Relaxed structures from a DFT study of Mo substituting for Si at the coincidence interface of tetragonal MoSi2(110) with Ti-terminated TiN(111)

They can include metastable forms and reference structures, such as a clean host or a free molecule. Learned potentials proposed many of the starting structures, and made any amorphous part.

A periodic cell (Mo25N27Si47Ti36), relaxed in r2SCAN with the first 30 atoms held:
135
Lattice="9.0347 0 0 4.4959 7.8367 0 1.122 0.6498 23.1592" pbc="T T T"
N 4.575 0.824 18.735
N 7.619 0.826 18.731
N 10.599 6.022 18.735
N 1.582 0.815 18.808
N 3.077 3.427 18.798
N 6.093 3.426 18.796
N 9.101 3.43 18.808
N 4.576 6.045 18.796
N 7.597 6.046 18.795
Ti 10.593 7.781 19.708
Ti 4.598 2.538 19.904
Ti 7.581 2.529 19.942
Ti 9.111 5.201 19.949
Ti 12.098 5.189 19.904
Ti 7.618 7.779 19.949
Ti 13.574 7.781 19.942
Ti 10.602 2.553 20.034
Ti 6.102 5.18 20.008
Si 3.794 1.314 22.154
Si 8.425 1.292 22.162
Si 6.063 2.586 22.18
Si 10.635 5.101 22.154
Si 12.868 6.437 22.18
Si 8.304 6.455 22.191
Mo 10.596 7.782 22.228
Mo 3.839 3.869 22.322
Mo 8.341 3.868 22.303
Mo 6.079 7.775 22.303
Si 10.629 2.568 22.502
Si 6.068 5.16 22.481
Mo 3.855 1.247 1.334
Si 6.111 2.559 1.343
Si 8.358 3.866 1.341
Mo 10.613 5.176 1.334
Si 3.84 6.48 1.343
Si 8.367 6.483 1.295
Si 6.092 7.779 1.34
Si 10.6 7.777 1.286
Mo 8.353 1.243 1.378
Si 1.616 2.573 1.411
Si 3.824 3.852 1.404
Mo 6.116 5.18 1.373
Si 2.751 0.599 3.606
Si 7.251 0.597 3.615
Si 4.978 1.89 3.605
Si 9.489 1.893 3.62
Mo 2.727 3.211 3.62
Mo 7.243 3.209 3.615
Si 5.001 4.527 3.628
Si 9.509 4.529 3.608
Si 7.23 5.817 3.621
Si 11.737 5.819 3.603
Mo 4.973 7.128 3.612
Mo 9.491 7.126 3.6
Mo 3.873 1.25 5.862
Mo 8.382 1.249 5.859
Si 6.134 2.567 5.884
Si 10.661 2.562 5.867
Si 3.862 3.86 5.872
Si 8.358 3.855 5.878
Mo 6.121 5.165 5.877
Mo 10.635 5.165 5.869
Si 8.381 6.477 5.857
Si 12.906 6.474 5.881
Si 6.103 7.765 5.874
Si 10.608 7.767 5.857
Si 2.755 0.587 8.139
Si 7.287 0.595 8.091
Si 9.495 1.887 8.069
Mo 2.755 3.201 8.103
Si 9.514 4.511 8.132
Mo 5.007 7.132 8.109
Mo 9.486 7.12 8.108
Si 5 1.9 8.15
Mo 7.257 3.203 8.156
Si 4.991 4.534 8.21
Si 7.257 5.807 8.166
Si 11.771 5.819 8.153
Si 10.63 2.518 10.14
Si 10.693 7.747 10.17
Mo 8.385 1.224 10.329
Mo 10.639 5.161 10.334
Mo 3.877 1.234 10.356
Mo 6.212 5.143 10.399
Si 6.158 2.501 10.487
Si 8.455 3.76 10.519
Si 8.431 6.503 10.464
Si 6.092 7.85 10.534
Si 3.755 3.776 10.561
Mo 12.976 6.366 10.62
Ti 10.607 2.56 12.63
Ti 9.037 5.17 12.719
Ti 7.585 7.755 12.749
Ti 10.589 7.766 12.672
Ti 4.605 2.558 12.76
Ti 7.58 2.593 12.76
Ti 12.104 5.172 12.837
Ti 13.607 7.771 12.809
Ti 6.024 5.199 12.912
N 3.075 1.686 13.878
N 6.092 1.684 13.883
N 9.097 1.71 13.895
N 4.553 4.282 13.947
N 7.581 4.301 13.928
N 10.568 4.287 13.891
N 6.075 6.936 13.939
N 9.082 6.905 13.882
N 12.092 6.918 13.935
Ti 1.572 0.822 15.103
Ti 4.592 0.812 15.055
Ti 7.575 0.826 15.078
Ti 3.066 3.422 15.104
Ti 6.074 3.419 15.125
Ti 9.094 3.436 15.095
Ti 4.559 6.047 15.15
Ti 7.589 6.048 15.119
Ti 10.569 6.051 15.072
N 4.565 2.558 16.339
N 7.606 2.564 16.345
N 10.599 2.559 16.344
N 9.092 5.158 16.345
N 12.092 5.153 16.348
N 7.569 7.795 16.34
N 10.584 7.784 16.309
N 13.613 7.801 16.349
N 6.084 5.173 16.38
Ti 6.094 1.706 17.546
Ti 9.071 6.903 17.544
Ti 12.12 6.907 17.545
Ti 3.083 1.69 17.581
Ti 9.103 1.687 17.593
Ti 4.59 4.305 17.623
Ti 7.585 4.301 17.628
Ti 10.604 4.299 17.587
Ti 6.078 6.908 17.637

A periodic cell (Mo25N27Si47Ti36), relaxed in r2SCAN with the first 30 atoms held:
135
Lattice="9.0347 0 0 4.4959 7.8367 0 1.122 0.6498 23.1592" pbc="T T T"
N 4.575 0.824 18.735
N 7.619 0.826 18.731
N 10.599 6.022 18.735
N 1.582 0.815 18.808
N 3.077 3.427 18.798
N 6.093 3.426 18.796
N 9.101 3.43 18.808
N 4.576 6.045 18.796
N 7.597 6.046 18.795
Ti 10.593 7.781 19.708
Ti 4.598 2.538 19.904
Ti 7.581 2.529 19.942
Ti 9.111 5.201 19.949
Ti 12.098 5.189 19.904
Ti 7.618 7.779 19.949
Ti 13.574 7.781 19.942
Ti 10.602 2.553 20.034
Ti 6.102 5.18 20.008
Si 3.794 1.314 22.154
Si 8.425 1.292 22.162
Si 6.063 2.586 22.18
Si 10.635 5.101 22.154
Si 12.868 6.437 22.18
Si 8.304 6.455 22.191
Mo 10.596 7.782 22.228
Mo 3.839 3.869 22.322
Mo 8.341 3.868 22.303
Mo 6.079 7.775 22.303
Si 10.629 2.568 22.502
Si 6.068 5.16 22.481
Mo 3.844 1.232 1.333
Si 6.1 2.544 1.342
Si 8.347 3.851 1.343
Mo 10.602 5.161 1.333
Si 3.829 6.465 1.342
Si 8.356 6.469 1.293
Si 6.081 7.764 1.342
Si 10.59 7.763 1.289
Mo 8.343 1.229 1.376
Si 1.605 2.559 1.411
Si 3.814 3.838 1.403
Mo 6.106 5.166 1.375
Si 2.73 0.57 3.604
Si 7.23 0.569 3.613
Si 4.957 1.861 3.606
Si 9.469 1.865 3.62
Mo 2.708 3.181 3.619
Mo 7.223 3.18 3.614
Si 4.982 4.498 3.628
Si 9.487 4.5 3.607
Si 7.209 5.79 3.622
Si 11.715 5.79 3.604
Mo 4.953 7.1 3.612
Mo 9.469 7.099 3.6
Mo 3.838 1.207 5.868
Mo 8.354 1.207 5.857
Si 6.109 2.526 5.88
Si 10.627 2.521 5.868
Si 3.829 3.815 5.868
Si 8.333 3.817 5.882
Mo 6.09 5.122 5.877
Mo 10.602 5.12 5.862
Si 8.348 6.434 5.862
Si 12.874 6.432 5.875
Si 6.07 7.723 5.878
Si 10.576 7.722 5.857
Si 7.245 0.552 8.077
Si 4.963 1.842 8.133
Si 9.466 1.824 8.084
Mo 2.716 3.167 8.11
Si 11.732 5.758 8.136
Mo 4.936 7.059 8.106
Mo 9.464 7.057 8.104
Si 2.704 0.535 8.157
Mo 7.225 3.146 8.153
Si 4.963 4.447 8.172
Si 9.477 4.461 8.152
Si 7.197 5.772 8.199
Si 10.608 2.417 10.155
Si 10.63 7.71 10.164
Mo 3.843 1.177 10.34
Mo 8.365 1.174 10.333
Mo 6.074 5.007 10.389
Mo 10.611 5.128 10.357
Si 6.141 2.414 10.482
Si 8.419 3.736 10.512
Si 3.739 3.762 10.502
Si 8.408 6.432 10.506
Si 12.858 6.433 10.497
Mo 6.12 7.614 10.646
Ti 10.623 2.584 12.644
Ti 4.633 2.619 12.717
Ti 10.59 7.802 12.656
Ti 7.577 2.61 12.753
Ti 9.094 5.161 12.759
Ti 12.134 5.166 12.764
Ti 7.603 7.81 12.842
Ti 13.612 7.818 12.822
Ti 6.092 5.28 12.901
N 3.092 1.732 13.885
N 6.1 1.718 13.882
N 9.116 1.725 13.892
N 4.593 4.325 13.929
N 7.598 4.327 13.926
N 10.613 4.315 13.881
N 9.116 6.915 13.901
N 12.095 6.92 13.893
N 6.091 6.981 13.995
Ti 1.583 0.848 15.127
Ti 4.617 0.836 15.059
Ti 7.592 0.831 15.062
Ti 3.087 3.444 15.089
Ti 6.091 3.444 15.111
Ti 9.108 3.443 15.099
Ti 4.571 6.065 15.138
Ti 7.609 6.06 15.145
Ti 10.605 6.064 15.053
N 4.58 2.574 16.338
N 7.614 2.574 16.339
N 10.613 2.578 16.348
N 9.106 5.166 16.347
N 12.109 5.166 16.344
N 10.599 7.794 16.309
N 13.616 7.812 16.35
N 6.092 5.183 16.376
N 7.584 7.81 16.351
Ti 6.102 1.713 17.543
Ti 9.077 6.908 17.548
Ti 12.122 6.914 17.546
Ti 3.089 1.696 17.587
Ti 9.104 1.692 17.595
Ti 4.595 4.309 17.617
Ti 7.59 4.304 17.633
Ti 10.61 4.306 17.582
Ti 6.08 6.914 17.637

A periodic cell (Mo25N27Si47Ti36), relaxed in r2SCAN with the first 30 atoms held:
135
Lattice="9.0347 0 0 4.4959 7.8367 0 1.122 0.6498 23.1592" pbc="T T T"
N 4.575 0.824 18.735
N 7.619 0.826 18.731
N 10.599 6.022 18.735
N 1.582 0.815 18.808
N 3.077 3.427 18.798
N 6.093 3.426 18.796
N 9.101 3.43 18.808
N 4.576 6.045 18.796
N 7.597 6.046 18.795
Ti 10.593 7.781 19.708
Ti 4.598 2.538 19.904
Ti 7.581 2.529 19.942
Ti 9.111 5.201 19.949
Ti 12.098 5.189 19.904
Ti 7.618 7.779 19.949
Ti 13.574 7.781 19.942
Ti 10.602 2.553 20.034
Ti 6.102 5.18 20.008
Si 3.794 1.314 22.154
Si 8.425 1.292 22.162
Si 6.063 2.586 22.18
Si 10.635 5.101 22.154
Si 12.868 6.437 22.18
Si 8.304 6.455 22.191
Mo 10.596 7.782 22.228
Mo 3.839 3.869 22.322
Mo 8.341 3.868 22.303
Mo 6.079 7.775 22.303
Si 10.629 2.568 22.502
Si 6.068 5.16 22.481
Mo 3.859 1.257 1.331
Si 6.115 2.569 1.344
Si 8.363 3.876 1.34
Mo 10.618 5.186 1.331
Si 3.844 6.49 1.344
Si 8.371 6.494 1.295
Si 6.096 7.789 1.34
Si 10.604 7.787 1.287
Mo 8.357 1.253 1.377
Si 1.619 2.583 1.409
Si 3.828 3.862 1.404
Mo 6.121 5.191 1.37
Si 2.76 0.619 3.606
Si 7.26 0.617 3.617
Si 4.986 1.909 3.602
Si 9.498 1.914 3.617
Mo 2.736 3.23 3.615
Mo 7.251 3.23 3.611
Si 5.01 4.547 3.626
Si 9.517 4.55 3.606
Si 7.239 5.838 3.619
Si 11.745 5.839 3.602
Mo 4.983 7.146 3.611
Mo 9.499 7.147 3.594
Mo 3.884 1.274 5.858
Mo 8.394 1.274 5.853
Si 6.149 2.595 5.882
Si 10.666 2.59 5.864
Si 3.875 3.89 5.862
Si 8.377 3.885 5.876
Mo 6.133 5.197 5.878
Mo 10.645 5.199 5.858
Si 8.394 6.507 5.856
Si 12.918 6.506 5.882
Si 6.111 7.798 5.876
Si 10.62 7.796 5.853
Si 2.772 0.631 8.141
Si 7.299 0.64 8.078
Si 9.522 1.927 8.082
Si 5.011 1.956 8.145
Mo 2.76 3.244 8.055
Mo 7.294 3.242 8.14
Si 9.534 4.554 8.142
Si 11.798 5.837 8.146
Si 7.271 5.857 8.15
Mo 5.015 7.178 8.14
Mo 9.509 7.153 8.111
Si 5.013 4.549 8.201
Si 10.72 2.621 10.147
Si 10.681 7.832 10.169
Mo 8.392 1.273 10.341
Mo 3.905 1.301 10.35
Mo 6.197 5.234 10.364
Mo 10.679 5.203 10.351
Si 6.176 2.575 10.491
Si 8.462 3.817 10.5
Si 12.914 6.54 10.492
Si 8.492 6.564 10.479
Si 6.094 7.904 10.5
Mo 3.961 3.94 10.671
Ti 10.588 2.546 12.649
Ti 9.024 5.171 12.712
Ti 7.548 7.719 12.712
Ti 10.534 7.747 12.651
Ti 4.553 2.528 12.841
Ti 7.598 2.563 12.79
Ti 12.065 5.156 12.841
Ti 13.612 7.781 12.79
Ti 5.997 5.12 12.91
N 3.04 1.659 13.891
N 6.096 1.663 13.891
N 9.093 1.679 13.89
N 7.567 4.287 13.928
N 10.559 4.277 13.89
N 6.057 6.895 13.928
N 9.055 6.89 13.886
N 12.083 6.925 13.892
N 4.525 4.266 13.992
Ti 1.563 0.809 15.102
Ti 4.585 0.792 15.058
Ti 7.576 0.801 15.063
Ti 3.05 3.412 15.12
Ti 6.068 3.408 15.147
Ti 9.087 3.419 15.101
Ti 4.548 6.032 15.147
Ti 7.576 6.034 15.107
Ti 10.575 6.047 15.059
N 7.604 2.556 16.348
N 9.085 5.152 16.339
N 7.563 7.781 16.339
N 10.578 7.773 16.312
N 13.608 7.788 16.348
N 4.558 2.546 16.35
N 10.591 2.547 16.351
N 6.079 5.167 16.378
N 12.084 5.151 16.35
Ti 6.095 1.7 17.546
Ti 9.067 6.897 17.543
Ti 12.114 6.906 17.546
Ti 3.08 1.683 17.587
Ti 9.098 1.682 17.592
Ti 4.585 4.301 17.625
Ti 7.583 4.299 17.633
Ti 10.6 4.298 17.588
Ti 6.075 6.903 17.633

A periodic cell (Mo25N27Si47Ti36), relaxed in r2SCAN with the first 30 atoms held:
135
Lattice="9.0347 0 0 4.4959 7.8367 0 1.122 0.6498 23.1592" pbc="T T T"
N 4.575 0.824 18.735
N 7.619 0.826 18.731
N 10.599 6.022 18.735
N 1.582 0.815 18.808
N 3.077 3.427 18.798
N 6.093 3.426 18.796
N 9.101 3.43 18.808
N 4.576 6.045 18.796
N 7.597 6.046 18.795
Ti 10.593 7.781 19.708
Ti 4.598 2.538 19.904
Ti 7.581 2.529 19.942
Ti 9.111 5.201 19.949
Ti 12.098 5.189 19.904
Ti 7.618 7.779 19.949
Ti 13.574 7.781 19.942
Ti 10.602 2.553 20.034
Ti 6.102 5.18 20.008
Si 3.794 1.314 22.154
Si 8.425 1.292 22.162
Si 6.063 2.586 22.18
Si 10.635 5.101 22.154
Si 12.868 6.437 22.18
Si 8.304 6.455 22.191
Mo 10.596 7.782 22.228
Mo 3.839 3.869 22.322
Mo 8.341 3.868 22.303
Mo 6.079 7.775 22.303
Si 10.629 2.568 22.502
Si 6.068 5.16 22.481
Mo 3.837 1.244 1.331
Si 6.093 2.557 1.342
Si 8.341 3.863 1.342
Mo 10.596 5.174 1.33
Si 3.823 6.477 1.342
Si 8.35 6.481 1.293
Si 6.075 7.777 1.342
Si 10.584 7.775 1.287
Mo 8.336 1.241 1.374
Si 1.598 2.571 1.411
Si 3.807 3.85 1.403
Mo 6.099 5.178 1.373
Si 2.717 0.594 3.604
Si 7.218 0.593 3.61
Si 4.944 1.885 3.604
Si 9.456 1.889 3.62
Mo 2.694 3.206 3.615
Mo 7.209 3.205 3.611
Si 4.968 4.523 3.628
Si 9.475 4.525 3.604
Si 7.197 5.814 3.619
Si 11.703 5.814 3.604
Mo 4.941 7.122 3.611
Mo 9.456 7.122 3.594
Mo 3.817 1.247 5.857
Mo 8.339 1.242 5.852
Si 6.087 2.557 5.878
Si 10.609 2.557 5.864
Si 3.81 3.852 5.866
Si 8.315 3.85 5.88
Mo 6.069 5.16 5.878
Mo 10.589 5.154 5.857
Si 8.329 6.469 5.853
Si 12.855 6.471 5.878
Si 6.05 7.76 5.88
Si 10.561 7.762 5.853
Si 2.696 0.562 8.147
Si 7.214 0.591 8.082
Si 4.934 1.891 8.14
Si 9.434 1.876 8.072
Mo 2.695 3.206 8.111
Mo 7.188 3.184 8.142
Si 9.437 4.523 8.147
Si 11.703 5.803 8.14
Mo 4.912 7.114 8.142
Mo 9.445 7.115 8.053
Si 4.934 4.503 8.156
Si 7.191 5.81 8.191
Si 10.552 2.524 10.145
Si 10.523 7.74 10.16
Mo 3.812 1.22 10.346
Mo 8.323 1.232 10.338
Mo 10.563 5.163 10.346
Mo 6.025 5.134 10.372
Si 6.098 2.495 10.472
Si 3.678 3.776 10.521
Si 8.372 3.786 10.535
Si 12.807 6.511 10.472
Si 6.023 7.841 10.535
Mo 8.232 6.413 10.643
Ti 10.644 2.578 12.629
Ti 4.614 2.599 12.724
Ti 12.158 5.173 12.724
Ti 10.584 7.775 12.679
Ti 7.594 2.562 12.787
Ti 9.105 5.178 12.823
Ti 7.594 7.786 12.823
Ti 13.609 7.779 12.788
Ti 6.147 5.207 12.915
N 3.102 1.722 13.897
N 6.099 1.694 13.883
N 9.124 1.698 13.887
N 4.599 4.31 13.923
N 7.623 4.29 13.944
N 10.645 4.298 13.897
N 6.087 6.943 13.944
N 9.108 6.921 13.934
N 12.111 6.912 13.884
Ti 1.585 0.83 15.108
Ti 4.624 0.837 15.075
Ti 7.602 0.816 15.066
Ti 3.096 3.439 15.086
Ti 6.102 3.426 15.122
Ti 9.117 3.427 15.108
Ti 4.58 6.054 15.122
Ti 7.606 6.051 15.147
Ti 10.634 6.058 15.075
N 4.582 2.568 16.343
N 7.623 2.563 16.343
N 10.621 2.564 16.346
N 9.114 5.158 16.349
N 12.115 5.161 16.343
N 7.582 7.803 16.349
N 10.605 7.788 16.313
N 13.624 7.801 16.343
N 6.095 5.176 16.381
Ti 6.106 1.708 17.545
Ti 9.077 6.902 17.549
Ti 12.126 6.911 17.545
Ti 3.089 1.692 17.586
Ti 9.107 1.687 17.594
Ti 4.596 4.308 17.613
Ti 7.592 4.301 17.638
Ti 10.613 4.301 17.587
Ti 6.082 6.909 17.638

A periodic cell (Mo25N27Si47Ti36), relaxed in r2SCAN with the first 30 atoms held:
135
Lattice="9.0347 0 0 4.4959 7.8367 0 1.122 0.6498 23.1592" pbc="T T T"
N 4.575 0.824 18.735
N 7.619 0.826 18.731
N 10.599 6.022 18.735
N 1.582 0.815 18.808
N 3.077 3.427 18.798
N 6.093 3.426 18.796
N 9.101 3.43 18.808
N 4.576 6.045 18.796
N 7.597 6.046 18.795
Ti 10.593 7.781 19.708
Ti 4.598 2.538 19.904
Ti 7.581 2.529 19.942
Ti 9.111 5.201 19.949
Ti 12.098 5.189 19.904
Ti 7.618 7.779 19.949
Ti 13.574 7.781 19.942
Ti 10.602 2.553 20.034
Ti 6.102 5.18 20.008
Si 3.794 1.314 22.154
Si 8.425 1.292 22.162
Si 6.063 2.586 22.18
Si 10.635 5.101 22.154
Si 12.868 6.437 22.18
Si 8.304 6.455 22.191
Mo 10.596 7.782 22.228
Mo 3.839 3.869 22.322
Mo 8.341 3.868 22.303
Mo 6.079 7.775 22.303
Si 10.629 2.568 22.502
Si 6.068 5.16 22.481
Mo 3.85 1.249 1.333
Si 6.106 2.561 1.341
Si 8.353 3.868 1.341
Mo 10.609 5.179 1.333
Si 3.835 6.483 1.341
Si 8.362 6.486 1.294
Si 6.087 7.782 1.341
Si 10.595 7.779 1.289
Mo 8.348 1.246 1.376
Si 1.611 2.576 1.41
Si 3.819 3.855 1.403
Mo 6.112 5.183 1.373
Si 2.743 0.604 3.603
Si 7.241 0.602 3.613
Si 4.97 1.894 3.603
Si 9.478 1.898 3.621
Mo 2.719 3.216 3.619
Mo 7.236 3.213 3.612
Si 4.993 4.533 3.626
Si 9.5 4.536 3.603
Si 7.223 5.824 3.622
Si 11.727 5.825 3.603
Mo 4.964 7.135 3.612
Mo 9.481 7.132 3.601
Mo 3.855 1.258 5.863
Mo 8.37 1.253 5.867
Si 6.123 2.573 5.882
Si 10.647 2.572 5.862
Si 3.848 3.867 5.863
Si 8.349 3.868 5.862
Mo 6.102 5.173 5.869
Mo 10.623 5.172 5.863
Si 8.368 6.485 5.879
Si 12.892 6.485 5.882
Si 6.088 7.772 5.862
Si 10.596 7.776 5.861
Si 2.734 0.606 8.13
Si 7.237 0.596 8.134
Si 4.996 1.89 8.14
Si 9.479 1.894 8.055
Mo 2.742 3.224 8.103
Mo 7.242 3.233 8.141
Si 9.501 4.521 8.129
Si 11.741 5.844 8.139
Mo 4.989 7.124 8.143
Mo 9.467 7.12 8.098
Si 4.988 4.526 8.176
Si 7.232 5.825 8.163
Si 10.62 2.552 10.131
Mo 3.853 1.268 10.338
Mo 8.389 1.263 10.291
Mo 10.631 5.157 10.332
Si 6.134 2.598 10.403
Mo 6.123 5.179 10.416
Si 8.378 6.49 10.395
Si 12.928 6.475 10.405
Si 3.779 3.826 10.503
Si 8.423 3.805 10.505
Si 6.072 7.863 10.505
Mo 10.658 7.801 10.595
Ti 10.614 2.563 12.608
Ti 4.601 2.577 12.723
Ti 7.584 2.568 12.748
Ti 9.054 5.173 12.715
Ti 12.127 5.177 12.72
Ti 7.565 7.746 12.716
Ti 13.604 7.77 12.748
Ti 6.076 5.17 12.947
Ti 10.571 7.775 13.002
N 3.079 1.688 13.861
N 6.086 1.725 13.928
N 9.104 1.688 13.865
N 4.561 4.29 13.929
N 7.6 4.29 13.924
N 10.601 4.3 13.86
N 6.073 6.928 13.923
N 9.044 6.885 13.926
N 12.127 6.891 13.93
Ti 1.573 0.817 15.076
Ti 4.559 0.832 15.102
Ti 7.615 0.827 15.11
Ti 3.076 3.43 15.074
Ti 6.085 3.399 15.134
Ti 9.098 3.426 15.076
Ti 10.594 6.009 15.1
Ti 4.547 6.055 15.133
Ti 7.604 6.052 15.141
N 4.562 2.568 16.343
N 7.618 2.57 16.346
N 10.606 2.557 16.333
N 9.095 5.144 16.345
N 12.103 5.146 16.343
N 7.559 7.795 16.345
N 10.589 7.78 16.326
N 13.626 7.796 16.345
N 6.083 5.171 16.383
Ti 6.097 1.704 17.55
Ti 9.074 6.901 17.548
Ti 12.119 6.907 17.549
Ti 3.083 1.687 17.577
Ti 9.101 1.685 17.585
Ti 4.59 4.304 17.619
Ti 7.589 4.299 17.632
Ti 10.605 4.3 17.578
Ti 6.078 6.909 17.633

A periodic cell (Mo25N27Si47Ti36), relaxed in r2SCAN with the first 30 atoms held:
135
Lattice="9.0347 0 0 4.4959 7.8367 0 1.122 0.6498 23.1592" pbc="T T T"
N 4.575 0.824 18.735
N 7.619 0.826 18.731
N 10.599 6.022 18.735
N 1.582 0.815 18.808
N 3.077 3.427 18.798
N 6.093 3.426 18.796
N 9.101 3.43 18.808
N 4.576 6.045 18.796
N 7.597 6.046 18.795
Ti 10.593 7.781 19.708
Ti 4.598 2.538 19.904
Ti 7.581 2.529 19.942
Ti 9.111 5.201 19.949
Ti 12.098 5.189 19.904
Ti 7.618 7.779 19.949
Ti 13.574 7.781 19.942
Ti 10.602 2.553 20.034
Ti 6.102 5.18 20.008
Si 3.794 1.314 22.154
Si 8.425 1.292 22.162
Si 6.063 2.586 22.18
Si 10.635 5.101 22.154
Si 12.868 6.437 22.18
Si 8.304 6.455 22.191
Mo 10.596 7.782 22.228
Mo 3.839 3.869 22.322
Mo 8.341 3.868 22.303
Mo 6.079 7.775 22.303
Si 10.629 2.568 22.502
Si 6.068 5.16 22.481
Mo 3.846 1.224 1.332
Si 6.102 2.536 1.341
Si 8.349 3.843 1.341
Mo 10.604 5.153 1.333
Si 3.831 6.457 1.342
Si 8.359 6.461 1.292
Si 6.083 7.756 1.34
Si 10.592 7.754 1.287
Mo 8.345 1.221 1.374
Si 1.608 2.55 1.412
Si 3.816 3.829 1.402
Mo 6.108 5.158 1.375
Si 2.733 0.554 3.603
Si 7.236 0.553 3.613
Si 4.96 1.844 3.6
Si 9.474 1.849 3.619
Mo 2.711 3.164 3.62
Mo 7.228 3.162 3.613
Si 4.984 4.48 3.627
Si 9.492 4.483 3.605
Si 7.214 5.773 3.619
Si 11.719 5.772 3.602
Mo 4.955 7.084 3.612
Mo 9.473 7.081 3.599
Mo 3.845 1.181 5.862
Mo 8.363 1.178 5.867
Si 6.111 2.502 5.863
Si 10.631 2.495 5.871
Si 3.833 3.79 5.888
Si 8.342 3.79 5.882
Mo 6.097 5.104 5.868
Mo 10.61 5.099 5.864
Si 8.356 6.41 5.852
Si 12.881 6.405 5.862
Si 6.075 7.7 5.878
Si 10.581 7.698 5.853
Si 2.709 0.523 8.136
Si 7.254 0.514 8.061
Si 4.979 1.805 8.123
Si 9.492 1.818 8.123
Mo 2.734 3.13 8.1
Mo 7.218 3.126 8.134
Si 11.733 5.725 8.138
Mo 4.962 7.011 8.141
Mo 9.463 7.021 8.104
Si 4.97 4.419 8.162
Si 9.497 4.407 8.152
Si 7.218 5.721 8.163
Si 10.628 7.655 10.155
Mo 3.89 1.12 10.316
Mo 8.332 1.123 10.29
Si 8.371 3.738 10.423
Si 3.783 3.752 10.419
Mo 6.089 5.021 10.399
Mo 10.604 5.072 10.367
Si 6.071 7.595 10.404
Si 6.131 2.397 10.48
Si 8.379 6.398 10.48
Si 12.856 6.412 10.489
Mo 10.612 2.313 10.559
Ti 10.591 7.838 12.635
Ti 4.616 2.612 12.708
Ti 7.596 2.602 12.745
Ti 9.072 5.196 12.744
Ti 12.157 5.187 12.746
Ti 7.571 7.821 12.703
Ti 13.626 7.82 12.743
Ti 6.095 5.23 12.923
Ti 10.634 2.651 12.955
N 3.114 1.708 13.91
N 6.102 1.73 13.872
N 9.104 1.718 13.918
N 4.591 4.324 13.935
N 7.601 4.327 13.929
N 10.609 4.4 13.936
N 9.095 6.943 13.858
N 12.111 6.943 13.86
N 6.089 6.978 13.925
Ti 4.603 0.846 15.04
Ti 1.584 0.824 15.141
Ti 7.609 0.845 15.051
Ti 6.093 3.443 15.114
Ti 3.106 3.478 15.134
Ti 9.085 3.476 15.141
Ti 4.575 6.08 15.117
Ti 7.603 6.086 15.116
Ti 10.611 6.085 15.058
N 4.584 2.574 16.34
N 7.611 2.575 16.344
N 9.102 5.187 16.344
N 12.111 5.186 16.345
N 7.587 7.812 16.342
N 10.597 7.808 16.304
N 13.614 7.813 16.344
N 10.614 2.58 16.365
N 6.093 5.192 16.369
Ti 6.102 1.712 17.539
Ti 9.075 6.912 17.539
Ti 12.124 6.919 17.536
Ti 3.09 1.697 17.592
Ti 9.104 1.694 17.6
Ti 4.594 4.315 17.618
Ti 7.589 4.31 17.632
Ti 10.61 4.31 17.595
Ti 6.08 6.914 17.631
